Relaxed structures from a DFT study of a Si dangling bond (backed by one Ge, one O and one Si) near the interface of HfO2/SiO2 on Si0.5Ge0.5(001) strained to Si

They can include metastable forms and reference structures, such as a clean host or a free molecule. Learned potentials proposed many of the starting structures, and made any amorphous part.

A reaction's end (Ge40H5Hf33O130Si82, net moment 1 μB), relaxed in r2SCAN:
290
Lattice="10.8885 0 0 0 10.8885 0 1.0953 -0.3708 38.3968" pbc="T T T"
O 2.838 2.738 0.01
O 8.307 8.112 0.058
Si 9.457 9.258 0.147
Si 4.03 3.846 0.167
Si 4.038 9.437 0.242
Si 1.584 1.732 0.273
Si 1.962 7.038 0.251
Si 7.481 1.797 0.433
Si 9.111 3.607 0.445
Si 7.208 6.954 0.351
Si 0.196 8.094 1.448
Si 2.816 0.088 1.505
Si 5.64 2.735 1.548
Ge 5.599 8.209 1.542
Si 8.472 0.032 1.575
Si 3.022 5.474 1.583
Ge 0.064 2.786 1.684
Si 8.3 5.399 1.689
Si 4.247 1.369 2.917
Si 9.753 6.778 2.947
Ge 1.53 9.503 2.895
Ge 1.545 4.184 2.986
Ge 4.308 6.821 3.042
Ge 7.011 9.593 2.95
Ge 9.744 1.307 3.117
Ge 6.92 4.075 3.073
Si 2.909 2.733 4.312
Si 8.377 8.159 4.304
Si 5.576 0.013 4.351
Si 8.351 2.723 4.426
Si 0.164 5.48 4.417
Si 2.917 8.214 4.363
Ge 5.627 5.467 4.509
Ge 0.246 10.827 4.464
Ge 6.971 1.347 5.769
Ge 1.607 1.399 5.812
Ge 4.18 4.076 5.812
Si 9.715 4.087 5.799
Ge 1.564 6.837 5.768
Ge 7.059 6.865 5.833
Si 4.266 9.542 5.783
Ge 9.665 9.49 5.803
Si 2.947 0.011 7.201
Si 8.345 0.015 7.183
Ge 5.611 2.726 7.196
Si 11.052 2.723 7.194
Si 8.39 5.442 7.205
Si 2.894 5.493 7.204
Si 5.61 8.188 7.198
Ge 11.068 8.154 7.224
Ge 4.262 1.373 8.643
Si 9.691 1.357 8.575
Ge 1.548 4.105 8.581
Ge 6.993 4.106 8.609
Si 4.269 6.809 8.591
Ge 7.015 9.534 8.594
Ge 1.563 9.554 8.611
Ge 9.693 6.797 8.658
Ge 5.673 0.019 10.046
Si 11 -0.019 9.973
Si 8.34 2.695 9.978
Si 2.942 2.805 10.001
Si 5.593 5.45 10.001
Si 2.943 8.17 9.982
Si 8.354 8.194 10.041
Ge 11.078 5.432 10.067
Ge 1.544 1.369 11.245
Ge 9.621 4.063 11.418
Ge 6.97 6.804 11.398
Ge 1.589 6.852 11.432
Ge 4.296 9.512 11.419
Ge 7.034 1.388 11.506
Si 4.296 4.115 11.455
Si 9.683 9.54 11.452
Si 2.921 0.085 12.653
Ge 11.044 2.637 12.715
Si 2.973 5.51 12.827
Si 8.3 5.464 12.826
Si 11.055 8.187 12.809
Si 8.336 -0.051 12.921
Si 5.622 2.745 12.884
Ge 5.666 8.169 12.917
Ge 1.55 4.073 14.023
Ge 1.615 9.607 14.047
Si 4.242 1.312 14.161
Si 9.693 6.819 14.17
Ge 9.743 1.285 14.265
Ge 6.964 4.119 14.322
Ge 4.205 6.875 14.385
Ge 7.03 9.521 14.483
Si 2.639 2.51 15.378
Si 10.898 5.221 15.357
Si 0.544 0.19 15.525
Si 8.701 2.977 15.503
Si 3.264 8.789 15.538
Si 5.052 10.438 15.523
Si 5.841 5.769 15.661
Si 8.259 7.831 15.773
O 1.566 1.4 15.927
O 9.815 4.107 15.959
O 7.053 6.778 16.084
H 0.761 5.871 16.452
O 3.1 3.301 16.723
O 8.169 2.212 16.841
H 5.291 0.032 16.914
O 11.209 10.273 16.938
O 2.498 8.682 17.014
O 5.127 5.419 17.079
O 8.952 8.061 17.253
Si 1.298 9.368 17.888
Si 7.877 2.724 18.349
Si 2.616 3.364 18.269
O 6.497 3.565 18.253
O 10.055 5.899 18.328
O 1.093 3.967 18.379
Si 5.326 4.653 18.477
Si 9.812 7.49 18.518
O 11.247 8.234 18.556
O 9.257 3.459 18.827
O 2.699 1.88 18.881
O 3.839 4.196 18.969
Si 10.535 4.481 18.973
O 1.981 10.247 19.06
O 7.471 1.501 19.297
O 5.947 5.587 19.645
Si 2.094 0.763 19.864
O 9.025 7.743 19.946
O 0.597 1.296 20.229
O 6.696 10.075 20.314
O 10.768 4.725 20.544
Si 7.561 0.55 20.586
O 9.159 0.266 20.764
Si 6.416 5.193 21.147
O 2.967 0.599 21.209
Si 10.416 1.043 21.388
O 7.864 4.537 21.399
Si 9.229 7.997 21.542
Hf 6.031 8.807 21.648
O 5.32 4.155 21.781
O 6.417 6.667 21.849
O 10.406 8.955 21.896
O 7.109 1.217 21.978
O 3.291 5.762 21.994
O 10.056 2.425 22.235
Hf 9.752 4.474 22.154
O 4.178 8.238 22.208
O 9.353 6.587 22.397
O 7.894 8.58 22.379
O 2.88 3.151 22.506
Si 3.922 4.37 22.53
O 1.581 7.697 22.479
O 11.065 0.284 22.668
Si 3.047 7.19 22.699
O 5.423 10.286 22.907
Hf 3.179 1.042 23.124
Hf 0.721 9.237 23.447
O 11.324 4.822 23.473
O 2.611 9.961 23.615
Hf 7.619 6.648 23.664
Hf 6.609 0.858 23.868
O 4.934 1.968 23.915
O 1.617 1.818 24.064
O 6.504 5.02 24.15
O 3.871 4.609 24.186
Hf 10.463 1.545 24.29
O 8.437 1.991 24.337
O 8.892 4.874 24.277
O 3.38 7.215 24.374
O 5.914 7.628 24.368
Hf 1.875 3.834 24.504
Hf 4.468 9.202 24.455
O 11.493 7.833 24.986
Hf 10.462 6.037 25.066
O 8.765 7.461 25.119
O 10.662 10.605 25.061
O 6.251 10.156 25.222
Hf 7.534 3.616 25.342
Hf 5.073 5.934 25.314
O 3.746 0.343 25.382
O 11.028 3.082 25.588
O 1.413 5.486 25.796
O 6.611 1.68 25.877
Hf 4.573 2.208 26.051
O 2.746 3.015 26.229
O 5.619 4.02 26.259
Hf 2.188 7.324 26.337
O 3.746 8.78 26.356
O 6.732 6.28 26.654
O 3.793 6.033 26.836
O 9.821 6.001 26.94
O 8.632 9.773 26.854
Hf 6.849 -0.24 27.088
Hf 8.33 7.591 27.116
Hf 10.552 10.426 27.115
O 1.485 0.781 27.175
O 8.026 3.765 27.234
O 1.31 9.125 27.194
Hf 3.05 10.48 27.23
O 9.952 1.458 27.357
Hf 0.97 2.721 27.488
O 4.719 0.896 27.679
O 6.52 8.823 27.886
Hf 6.54 4.923 28.224
O 1.975 6.909 28.395
O 10.004 7.948 28.352
O 7.295 1.138 28.52
O 10.418 3.92 28.53
O 2.27 3.8 28.647
Hf 8.905 2.502 28.701
O 4.935 3.675 28.783
Hf 3.411 5.479 28.82
O 8.055 6.175 28.879
Hf 9.988 5.861 29.085
O 5.256 6.398 29.18
O 2.81 9.716 29.19
O 10.651 10.339 29.197
Hf 0.866 8.517 29.303
Hf 5.626 1.882 29.534
O 0.954 1.876 29.665
O 7.329 3.473 29.733
Hf 5.798 8.339 29.721
O 5.438 10.494 29.987
O 3.754 1.512 30.222
O 11.11 6.942 30.442
Hf 2.385 2.978 30.529
O 9.309 1.885 30.597
O 2.938 5.124 30.707
O 7.43 8.226 30.675
Hf 3.63 10.368 30.846
Hf 10.927 0.498 30.904
O 9.566 4.676 31.066
O 4.453 8.489 31.239
O 0.957 9.374 31.207
O 5.881 2.497 31.568
Hf 7.961 3.241 31.721
O 1.959 0.886 31.921
O 1.088 3.703 31.975
Si 7.758 8.4 32.248
Si 10.609 4.516 32.282
O 3.536 3.392 32.393
O 7.094 4.912 32.407
O 9.221 7.848 32.513
Hf 11.215 7.882 32.472
O 9.912 0.089 32.598
O 2.434 7.231 32.599
O 7.493 9.942 32.646
Si 4.856 2.599 32.839
Hf 2.552 5.205 32.784
O 11.268 5.825 32.949
O 7.838 1.7 32.95
O 3.192 9.843 33.003
O 6.554 7.573 33.051
Si 8.442 0.242 33.245
O 4.275 1.114 33.202
Si 2.754 0.483 33.306
O 4.752 5.963 33.278
Hf 4.101 7.982 33.313
O 9.79 3.588 33.376
Si 6.403 5.936 33.412
O 5.459 3.313 34.177
O 11.217 8.721 34.271
H 5.647 9.613 34.513
O 1.937 0.781 34.63
O 2.459 5.188 34.748
O 7.203 5.84 34.833
O 8.287 0.063 34.869
Si 10.002 3.435 35.039
H 5.203 9.351 35.062
O 3.423 7.608 35.154
O 11.524 2.88 35.393
O 8.801 2.513 35.569
O 9.664 4.917 35.574
O 9.271 7.469 35.574
O 3.504 2.533 35.655
Si 5.13 2.79 35.703
Si 10.773 8.132 35.698
O 6.213 1.557 35.831
Si 1.971 1.953 35.76
Si 8.509 6.053 35.788
Si 2.451 6.439 35.769
Si 7.828 1.242 35.875
O 11.831 6.962 36.058
O 10.836 9.206 36.95
O 5.464 3.782 36.959
O 1.88 1.248 37.218
O 2.882 5.877 37.235
O 7.906 5.951 37.294
O 8.161 0.781 37.376
H 10.68 3.655 37.509
O 4.001 7.945 38.236

A reaction's end (Ge40H5Hf33O130Si82, net moment 1 μB), relaxed in r2SCAN:
290
Lattice="10.8885 0 0 0 10.8885 0 1.0953 -0.3708 38.3968" pbc="T T T"
O 8.39 8.016 0.078
Si 3.982 3.661 0.16
Si 9.493 9.21 0.175
Si 2.003 7.013 0.261
Si 7.511 1.756 0.42
Si 7.269 6.878 0.364
Si 4.094 9.389 0.362
Si 9.197 3.515 0.457
Si 3.006 5.345 1.545
Si 0.251 8.059 1.479
Si 5.669 2.662 1.567
Ge 5.661 8.104 1.593
Si 8.462 10.847 1.575
Ge 0.16 2.584 1.667
Si 8.371 5.31 1.703
Si 3.044 10.84 1.835
Ge 1.584 4.045 2.977
Ge 4.324 6.693 3.022
Si 9.814 6.71 2.96
Ge 1.579 9.402 2.995
Ge 7.057 9.503 2.994
Ge 9.768 1.196 3.121
Si 4.402 1.329 3.079
Ge 6.966 4.007 3.083
Si 8.442 8.082 4.335
Si 8.399 2.643 4.436
Si 2.972 2.673 4.375
Si 0.214 5.371 4.412
Si 2.969 8.078 4.412
Ge 5.664 5.39 4.522
Ge 0.276 10.75 4.508
Si 5.689 10.812 4.454
Ge 1.65 1.325 5.841
Ge 7.071 1.268 5.837
Si 9.759 4.006 5.812
Ge 1.614 6.709 5.801
Ge 7.1 6.79 5.846
Si 4.315 9.445 5.815
Ge 9.717 9.405 5.849
Ge 4.24 4.012 5.862
Si 8.424 -0.066 7.245
Ge 5.671 2.647 7.227
Si 0.211 2.653 7.221
Si 8.431 5.364 7.218
Ge 0.237 8.055 7.245
Si 5.664 8.11 7.233
Si 2.99 10.815 7.222
Si 2.95 5.408 7.26
Si 9.757 1.288 8.621
Ge 1.593 4.024 8.619
Ge 7.043 4.035 8.637
Si 4.32 6.74 8.629
Ge 1.609 9.471 8.632
Ge 7.063 9.462 8.628
Ge 4.307 1.296 8.661
Ge 9.733 6.719 8.677
Si 11.06 -0.095 10.005
Si 8.389 2.627 10.006
Si 2.99 2.725 10.03
Si 5.645 5.377 10.03
Si 2.992 8.104 10.011
Ge 5.718 -0.048 10.07
Ge 11.12 5.362 10.092
Si 8.403 8.121 10.068
Ge 1.597 1.293 11.278
Ge 9.663 3.998 11.444
Ge 7.016 6.737 11.424
Ge 4.339 9.453 11.443
Ge 7.077 1.324 11.528
Si 4.342 4.045 11.478
Ge 1.631 6.787 11.452
Si 9.73 9.472 11.476
Si 2.973 0.021 12.69
Ge 11.087 2.57 12.732
Si 3.016 5.448 12.843
Si 11.102 8.124 12.834
Si 8.38 -0.114 12.94
Si 5.667 2.682 12.911
Si 8.345 5.401 12.851
Ge 5.708 8.11 12.931
Ge 1.588 4.015 14.032
Ge 1.654 9.549 14.075
Si 4.289 1.256 14.196
Si 9.734 6.761 14.191
Ge 9.779 1.229 14.285
Ge 7.001 4.066 14.346
Ge 4.24 6.828 14.394
Ge 7.065 9.464 14.494
Si 2.675 2.46 15.393
Si 10.943 5.165 15.373
Si 0.581 0.14 15.542
Si 8.741 2.927 15.519
Si 3.303 8.737 15.568
Si 5.097 10.38 15.551
Si 5.873 5.728 15.668
Si 8.292 7.782 15.779
O 1.605 1.349 15.943
O 9.862 4.05 15.976
O 7.094 6.722 16.103
H 0.815 5.811 16.464
O 3.119 3.274 16.731
H 5.349 -0.037 16.944
O 8.203 2.171 16.861
O 2.54 8.645 17.048
O 11.243 10.228 16.955
O 5.122 5.404 17.075
O 8.985 8.045 17.252
Si 1.331 9.33 17.911
O 6.533 3.581 18.224
Si 2.635 3.339 18.276
O 10.066 5.875 18.317
Si 7.895 2.717 18.352
O 1.114 3.946 18.393
Si 5.34 4.642 18.471
Si 9.835 7.467 18.519
O 11.278 8.195 18.573
O 9.277 3.438 18.844
O 2.713 1.852 18.879
O 3.862 4.166 18.974
Si 10.553 4.466 18.976
O 1.996 10.221 19.086
O 7.446 1.516 19.307
O 5.95 5.587 19.634
Si 2.099 0.748 19.871
O 9.037 7.732 19.937
O 0.601 1.291 20.219
O 6.687 10.086 20.314
O 10.778 4.737 20.544
Si 7.554 0.558 20.588
O 9.154 0.283 20.75
Si 6.408 5.211 21.142
O 2.964 0.606 21.221
Si 10.412 1.059 21.375
O 7.857 4.559 21.399
Si 9.231 8.013 21.529
Hf 6.018 8.827 21.652
O 5.311 4.177 21.777
O 6.405 6.689 21.832
O 10.401 8.981 21.879
O 7.111 1.225 21.982
O 3.281 5.788 21.986
Hf 9.747 4.493 22.145
O 10.051 2.445 22.216
O 4.157 8.267 22.181
O 9.357 6.608 22.393
O 7.893 8.594 22.361
O 2.87 3.175 22.498
Si 3.911 4.395 22.522
O 1.565 7.719 22.476
O 11.055 0.308 22.662
Si 3.034 7.218 22.685
O 5.409 10.314 22.906
Hf 3.171 1.071 23.129
Hf 0.71 9.266 23.437
O 11.313 4.85 23.462
Hf 7.613 6.678 23.645
O 2.599 9.985 23.616
Hf 6.598 0.886 23.868
O 4.929 2.005 23.906
O 1.603 1.849 24.057
O 6.49 5.057 24.133
O 3.858 4.637 24.178
Hf 10.45 1.575 24.279
O 8.425 2.026 24.325
O 8.881 4.908 24.267
O 5.901 7.669 24.333
O 3.372 7.249 24.362
Hf 1.86 3.866 24.494
Hf 4.454 9.235 24.45
Hf 10.451 6.078 25.045
O 11.482 7.873 24.979
O 8.752 7.507 25.093
O 10.644 10.638 25.052
O 6.229 10.193 25.225
Hf 7.522 3.654 25.322
Hf 5.058 5.976 25.292
O 3.729 0.39 25.368
O 11.013 3.116 25.573
O 1.399 5.525 25.782
O 6.601 1.72 25.872
Hf 4.562 2.256 26.038
O 2.733 3.054 26.221
O 5.608 4.066 26.242
Hf 2.172 7.364 26.329
O 3.73 8.821 26.35
O 6.71 6.337 26.625
O 3.779 6.074 26.822
O 8.609 9.827 26.838
O 9.806 6.055 26.914
Hf 6.827 -0.188 27.088
Hf 8.313 7.646 27.089
Hf 10.531 10.466 27.105
O 1.463 0.823 27.154
O 8.014 3.821 27.212
O 1.299 9.171 27.184
Hf 3.029 10.527 27.215
O 9.932 1.502 27.351
Hf 0.953 2.765 27.474
O 4.704 0.945 27.665
O 6.506 8.869 27.877
Hf 6.524 4.98 28.192
O 9.994 8.013 28.32
O 1.958 6.955 28.388
O 7.28 1.196 28.513
O 10.408 3.975 28.498
O 2.254 3.85 28.634
Hf 8.892 2.563 28.686
O 4.916 3.731 28.75
Hf 3.396 5.524 28.805
O 8.038 6.242 28.838
Hf 9.971 5.92 29.053
O 5.238 6.445 29.161
O 2.782 9.785 29.182
O 10.631 10.391 29.188
Hf 0.849 8.573 29.295
Hf 5.61 1.953 29.51
O 0.939 1.925 29.638
O 7.306 3.538 29.704
Hf 5.771 8.382 29.703
O 5.424 10.544 29.97
O 3.744 1.576 30.203
O 11.076 7.007 30.428
Hf 2.361 3.026 30.511
O 9.299 1.965 30.583
O 2.929 5.165 30.697
O 7.387 8.239 30.679
Hf 3.624 10.431 30.829
Hf 10.908 0.557 30.886
O 9.527 4.775 30.974
O 4.406 8.536 31.206
O 0.922 9.428 31.205
O 5.842 2.608 31.538
Hf 7.922 3.322 31.702
O 1.956 0.932 31.89
O 1.025 3.765 31.923
Si 10.554 4.601 32.197
Si 7.706 8.461 32.246
O 3.475 3.437 32.411
O 7.081 5.014 32.394
O 9.167 7.906 32.528
Hf 11.158 7.949 32.466
O 9.883 0.148 32.567
O 2.38 7.283 32.574
O 7.457 10.014 32.591
Si 4.831 2.678 32.82
Hf 2.489 5.253 32.76
O 7.794 1.756 32.903
O 11.219 5.879 32.916
O 3.199 9.911 33.015
O 6.492 7.665 33.07
Si 8.406 0.303 33.201
O 4.277 1.178 33.166
O 4.713 6.017 33.242
Si 2.753 0.557 33.284
O 9.658 3.694 33.254
Hf 4.044 8.021 33.271
Si 6.359 6.013 33.404
O 5.476 3.385 34.144
O 11.183 8.764 34.276
O 1.912 0.91 34.581
O 2.46 5.265 34.722
O 8.283 0.113 34.824
O 7.131 5.93 34.843
Si 9.924 3.538 34.91
O 11.489 3.09 35.096
O 3.406 7.689 35.134
O 3.495 2.643 35.542
O 8.795 2.565 35.498
O 9.596 4.997 35.485
Si 1.911 2.203 35.58
O 9.232 7.535 35.597
Si 5.127 2.83 35.658
Si 10.751 8.166 35.706
Si 7.826 1.29 35.83
O 6.21 1.596 35.769
Si 8.456 6.123 35.777
Si 2.449 6.509 35.753
O 11.814 6.991 36.039
O 5.428 3.734 36.985
O 10.841 9.21 36.983
O 1.63 1.788 37.092
O 2.899 5.933 37.206
O 8.17 0.834 37.331
O 7.906 5.947 37.295
H 10.663 3.607 37.498
H 5.758 9.64 37.533
H 2.718 -0.167 37.984
O 4.006 2.058 38.318
O 4.06 7.92 38.307
Si 2.567 1.262 38.353

A reaction's end (Ge40H5Hf33O130Si82, net moment 1 μB), relaxed in r2SCAN:
290
Lattice="10.8885 0 0 0 10.8885 0 1.0953 -0.3708 38.3968" pbc="T T T"
O 2.848 2.75 0.027
O 8.559 7.877 0.05
Si 3.853 9.509 0.132
H 6.6 9.603 0.129
Si 4.051 3.848 0.175
Si 9.495 9.211 0.158
Si 1.571 1.774 0.296
Si 7.261 6.929 0.312
Si 1.929 7.012 0.265
Si 7.497 1.785 0.452
Si 9.085 3.633 0.465
Ge 5.805 8.606 1.111
Si 2.764 0.113 1.536
Si 0.208 8.082 1.502
Si 8.483 0.005 1.588
Si 5.646 2.718 1.562
Si 3.09 5.511 1.581
Ge 0.066 2.855 1.689
Si 8.248 5.389 1.746
Si 4.241 1.365 2.928
Ge 1.539 9.497 2.93
Ge 1.585 4.227 2.993
Si 9.735 6.772 2.969
Ge 4.397 6.894 3.003
Ge 7.008 9.602 2.987
Ge 9.78 1.315 3.095
Ge 6.907 4.041 3.115
Si 2.914 2.743 4.32
Si 8.359 8.145 4.326
Si 5.572 0.02 4.375
Si 8.374 2.703 4.436
Si 0.176 5.49 4.427
Si 2.964 8.224 4.361
Ge 5.632 5.49 4.509
Ge 0.254 10.838 4.474
Ge 6.981 1.349 5.784
Ge 1.616 1.405 5.826
Ge 4.178 4.093 5.816
Si 9.73 4.084 5.805
Ge 1.584 6.851 5.766
Si 4.277 9.548 5.809
Ge 9.657 9.504 5.801
Ge 7.064 6.855 5.863
Si 2.955 0.019 7.218
Si 8.348 0.017 7.2
Ge 5.622 2.744 7.198
Si 11.062 2.726 7.208
Si 8.406 5.437 7.22
Si 2.897 5.504 7.215
Si 5.619 8.19 7.22
Ge 11.076 8.17 7.218
Ge 4.275 1.385 8.649
Si 9.697 1.361 8.588
Ge 1.555 4.11 8.593
Ge 7.003 4.11 8.625
Si 4.273 6.814 8.606
Ge 7.024 9.536 8.612
Ge 1.565 9.563 8.621
Ge 9.709 6.805 8.66
Si 11.005 -0.013 9.987
Si 8.347 2.697 9.992
Si 2.952 2.811 10.012
Si 5.601 5.455 10.013
Si 2.946 8.177 9.993
Ge 5.682 0.028 10.056
Ge 11.087 5.44 10.077
Si 8.367 8.195 10.052
Ge 1.552 1.375 11.255
Ge 9.628 4.071 11.427
Ge 6.978 6.809 11.41
Ge 1.596 6.857 11.445
Ge 4.301 9.521 11.426
Ge 7.042 1.391 11.52
Si 4.305 4.119 11.467
Si 9.69 9.543 11.464
Si 2.928 0.09 12.663
Ge 11.051 2.644 12.724
Si 2.981 5.514 12.839
Si 8.307 5.468 12.838
Si 11.062 8.191 12.823
Si 8.342 -0.049 12.934
Si 5.628 2.749 12.896
Ge 5.673 8.175 12.926
Ge 1.558 4.077 14.035
Ge 1.622 9.611 14.057
Si 4.249 1.315 14.173
Si 9.699 6.821 14.183
Ge 9.751 1.289 14.274
Ge 6.971 4.122 14.333
Ge 4.213 6.88 14.395
Ge 7.036 9.525 14.496
Si 2.645 2.511 15.39
Si 10.905 5.223 15.368
Si 0.55 0.193 15.536
Si 8.708 2.979 15.513
Si 3.271 8.791 15.548
Si 5.058 10.441 15.536
Si 5.847 5.771 15.672
Si 8.265 7.832 15.785
O 1.572 1.402 15.939
O 9.823 4.108 15.97
O 7.059 6.78 16.097
H 0.77 5.871 16.464
O 3.106 3.301 16.736
H 5.296 0.036 16.927
O 8.174 2.213 16.851
O 11.215 10.274 16.948
O 2.502 8.681 17.023
O 5.134 5.416 17.089
O 8.957 8.062 17.266
Si 1.303 9.367 17.896
Si 2.621 3.364 18.281
O 6.499 3.558 18.267
O 10.06 5.898 18.34
Si 7.882 2.721 18.359
O 1.097 3.965 18.388
Si 5.33 4.65 18.488
Si 9.817 7.489 18.529
O 11.252 8.234 18.566
O 9.26 3.458 18.837
O 2.705 1.88 18.895
O 3.843 4.197 18.98
Si 10.539 4.479 18.983
O 1.988 10.246 19.068
O 7.479 1.495 19.306
O 5.954 5.584 19.654
Si 2.101 0.76 19.875
O 9.03 7.74 19.957
O 0.603 1.291 20.24
O 6.702 10.069 20.324
Si 7.567 0.544 20.596
O 10.774 4.72 20.554
O 9.164 0.259 20.776
O 2.973 0.592 21.219
Si 6.423 5.187 21.156
Si 10.422 1.036 21.399
O 7.87 4.53 21.408
Si 9.234 7.991 21.553
Hf 6.037 8.8 21.658
O 5.326 4.149 21.788
O 6.425 6.66 21.859
O 10.412 8.947 21.909
O 7.114 1.21 21.988
O 3.297 5.755 22.004
O 10.063 2.418 22.246
Hf 9.758 4.466 22.164
O 4.185 8.23 22.218
O 9.359 6.579 22.407
O 7.9 8.574 22.391
O 2.888 3.143 22.515
Si 3.929 4.363 22.539
O 1.588 7.69 22.49
O 11.071 0.276 22.678
Si 3.053 7.182 22.709
O 5.428 10.278 22.918
Hf 3.187 1.033 23.134
O 11.331 4.814 23.482
Hf 0.728 9.229 23.458
O 2.619 9.953 23.626
Hf 7.625 6.639 23.674
Hf 6.616 0.849 23.878
O 4.942 1.959 23.927
O 1.624 1.808 24.073
O 3.878 4.602 24.194
O 6.511 5.011 24.157
Hf 10.47 1.535 24.302
O 8.445 1.98 24.347
O 8.899 4.865 24.286
O 3.387 7.207 24.384
O 5.92 7.619 24.378
Hf 1.883 3.824 24.512
Hf 4.475 9.193 24.466
O 11.501 7.825 24.997
Hf 10.47 6.029 25.073
O 8.773 7.453 25.127
O 10.672 10.595 25.073
O 6.258 10.146 25.232
Hf 7.542 3.606 25.349
Hf 5.081 5.925 25.322
O 3.754 0.333 25.395
O 11.037 3.072 25.596
O 1.42 5.477 25.805
O 6.619 1.669 25.888
Hf 4.582 2.196 26.064
O 2.755 3.005 26.236
O 5.627 4.01 26.267
Hf 2.195 7.314 26.347
O 3.755 8.769 26.369
O 6.741 6.267 26.66
O 3.799 6.022 26.845
O 9.829 5.99 26.947
O 8.64 9.764 26.862
Hf 6.856 -0.252 27.098
Hf 8.338 7.582 27.123
Hf 10.56 10.412 27.127
O 1.494 0.769 27.184
O 8.036 3.753 27.241
O 1.319 9.114 27.206
Hf 3.058 10.468 27.244
O 9.963 1.446 27.367
Hf 0.978 2.709 27.494
O 4.731 0.881 27.691
O 6.533 8.808 27.896
Hf 6.548 4.909 28.228
O 1.982 6.898 28.408
O 10.012 7.94 28.358
O 7.306 1.125 28.53
O 10.43 3.906 28.536
Hf 8.916 2.489 28.711
O 2.28 3.787 28.653
O 4.944 3.657 28.787
Hf 3.417 5.468 28.828
O 8.062 6.166 28.884
Hf 9.994 5.848 29.088
O 5.264 6.379 29.183
O 2.808 9.714 29.206
O 10.66 10.328 29.211
Hf 0.872 8.505 29.317
Hf 5.638 1.872 29.542
O 0.968 1.86 29.682
O 7.337 3.461 29.737
Hf 5.805 8.319 29.728
O 5.45 10.473 29.998
O 3.769 1.496 30.233
Hf 2.401 2.963 30.531
O 11.107 6.93 30.451
O 9.32 1.875 30.606
O 2.95 5.109 30.715
O 7.422 8.197 30.705
Hf 10.941 0.484 30.921
Hf 3.647 10.352 30.859
O 9.575 4.663 31.059
O 4.44 8.458 31.226
O 0.955 9.352 31.226
O 5.887 2.499 31.573
Hf 7.969 3.232 31.728
O 1.986 0.845 31.941
O 1.096 3.683 31.973
Si 10.615 4.495 32.274
Si 7.748 8.392 32.276
O 3.537 3.371 32.404
O 7.111 4.918 32.399
O 9.207 7.826 32.541
Hf 11.199 7.861 32.484
O 9.917 0.085 32.608
O 2.427 7.206 32.604
O 7.5 9.938 32.654
Si 4.868 2.594 32.849
Hf 2.549 5.176 32.792
O 11.269 5.802 32.95
O 7.836 1.691 32.955
O 3.253 9.827 33.039
O 6.533 7.578 33.087
O 4.3 1.109 33.221
Si 8.445 0.236 33.256
Si 2.788 0.465 33.329
O 4.758 5.93 33.269
Hf 4.092 7.94 33.301
O 9.798 3.557 33.36
Si 6.408 5.924 33.415
O 5.47 3.316 34.183
O 11.22 8.718 34.273
O 1.964 0.762 34.649
O 2.468 5.18 34.753
O 7.222 5.824 34.827
O 8.306 0.065 34.88
Si 10.02 3.421 35.025
O 3.461 7.583 35.16
O 11.538 2.865 35.386
O 9.705 4.917 35.529
O 8.808 2.521 35.566
O 9.283 7.463 35.577
O 3.518 2.531 35.663
Si 5.144 2.789 35.71
Si 10.783 8.132 35.706
O 6.226 1.558 35.835
Si 1.987 1.946 35.769
Si 8.54 6.035 35.767
Si 2.47 6.428 35.78
Si 7.841 1.246 35.88
O 11.857 6.974 36.055
O 5.48 3.779 36.966
O 10.833 9.203 36.961
O 1.886 1.261 37.233
O 2.864 5.84 37.249
H 5.376 9.717 37.228
O 7.955 5.89 37.275
O 8.176 0.804 37.384
H 10.634 3.693 37.523
O 3.875 7.96 38.209
